Relaxed structures from a DFT study of gaseous NiHF; name: fluorohydridonickel

They can include metastable forms and fragments. An ion may have rearranged or come apart. Learned potentials proposed many of the starting structures.

The neutral form of NiHF (1 F, 1 H and 1 Ni atoms, triplet), relaxed in ωB97X-D3(BJ):
3
pbc="F F F"
Ni 0.001 -0.061 0.252
H 1.518 -0.019 0.362
F -1.519 0.08 -0.614

The cation of NiHF (1 F, 1 H and 1 Ni atoms, charge +1, doublet), relaxed in ωB97X-D3(BJ):
3
pbc="F F F"
Ni -0.504 -0.533 1.417
H 0.55 0.563 -0.912
F -0.047 -0.03 -0.505

The anion of NiHF (1 F, 1 H and 1 Ni atoms, charge -1, doublet), relaxed in ωB97X-D3(BJ):
3
pbc="F F F"
Ni 0.095 0.075 0.026
H 1.586 -0.031 0.453
F -1.681 -0.044 -0.479
